Relaxed point defects in Mg3In2Se6 (R-3m)

Each is one defect in a periodic cell, named by the atoms that it adds and removes. Nearby atoms may have rearranged, and its site needn't be the most stable one. Unless it was free, the lattice is the bulk crystal's, which may come from another functional.

One Mg vacancy (In14Mg20Se42), relaxed in r2SCAN+rVV10:
76
Lattice="7.9774 6.9086 0 -17.9491 -3.4543 0 -3.9887 -2.3029 19.6049" pbc="T T T"
Mg -7.838 -0.25 0.008
Mg -1.989 3.4 -0.002
Mg 1.987 3.36 0.026
Mg -11.975 0.037 0.075
Se -8.443 2.155 1.009
Se -10.055 -1.23 1.546
Se -4.087 2.255 1.547
Se -14.019 -1.251 1.554
Se -5.965 -1.192 1.568
Se -0.024 2.404 1.584
Se 5.798 5.675 1.636
Mg -10.101 1.104 2.995
Mg -1.926 1.105 3.025
Mg -11.971 -2.384 3.115
Mg -0.061 4.58 3.097
Mg -16.04 -2.055 3.171
Mg 4.01 4.545 3.168
Mg -5.748 0.945 3.255
Se -7.993 0.038 4.336
Se -6.085 3.384 4.325
Se -17.889 -3.504 4.363
Se -11.968 -0.104 4.5
Se -2.012 3.38 4.481
Se -3.811 -0.086 4.585
Se 1.973 3.579 4.563
In -8.014 -0.006 6.841
In -6.031 3.431 6.834
In -17.98 -3.471 6.865
In -12.005 -0.029 6.987
In -2.037 3.426 6.966
In -4.006 -0.013 7.069
In 1.978 3.448 7.053
Se -15.982 -2.363 8.172
Se -12.05 -2.365 8.187
Se -9.979 1.147 8.157
Se -1.955 1.13 8.239
Se -6.058 1.161 8.169
Se -0.056 4.645 8.193
Se 3.984 4.579 8.302
Se -7.955 0.032 11.302
Se -17.868 -3.407 11.442
Se -13.93 -3.385 11.437
Se -3.93 -0.032 11.381
Se 2.066 3.446 11.427
Se -2.036 3.485 11.374
Se -11.94 0.009 11.454
In -7.959 -2.281 12.532
In -9.911 1.163 12.645
In -5.947 1.166 12.554
In -1.964 1.184 12.635
In 4.027 4.625 12.734
In -15.909 -2.273 12.769
In -11.939 -2.276 12.754
Se -8.093 -2.269 15.02
Se -5.915 0.954 15.037
Se -1.986 1.133 15.119
Se -9.899 1.19 15.133
Se 4.023 4.514 15.237
Se -12.001 -2.281 15.259
Se -15.846 -2.235 15.278
Mg -13.916 -3.752 16.345
Mg 1.819 3.668 16.437
Mg -17.9 -3.405 16.489
Mg -7.946 -0.018 16.492
Mg -1.98 3.424 16.471
Mg -3.916 -0.111 16.575
Mg -11.843 0.076 16.607
Se -19.75 -4.49 17.988
Se -9.887 -1.172 18.05
Se -6.037 -1.068 18.005
Se -3.944 2.259 18.026
Se -7.869 2.395 18.074
Se 0.088 2.359 18.055
Se -13.604 -0.823 18.592
Mg -9.974 1.153 19.516
Mg -7.89 -2.303 19.592
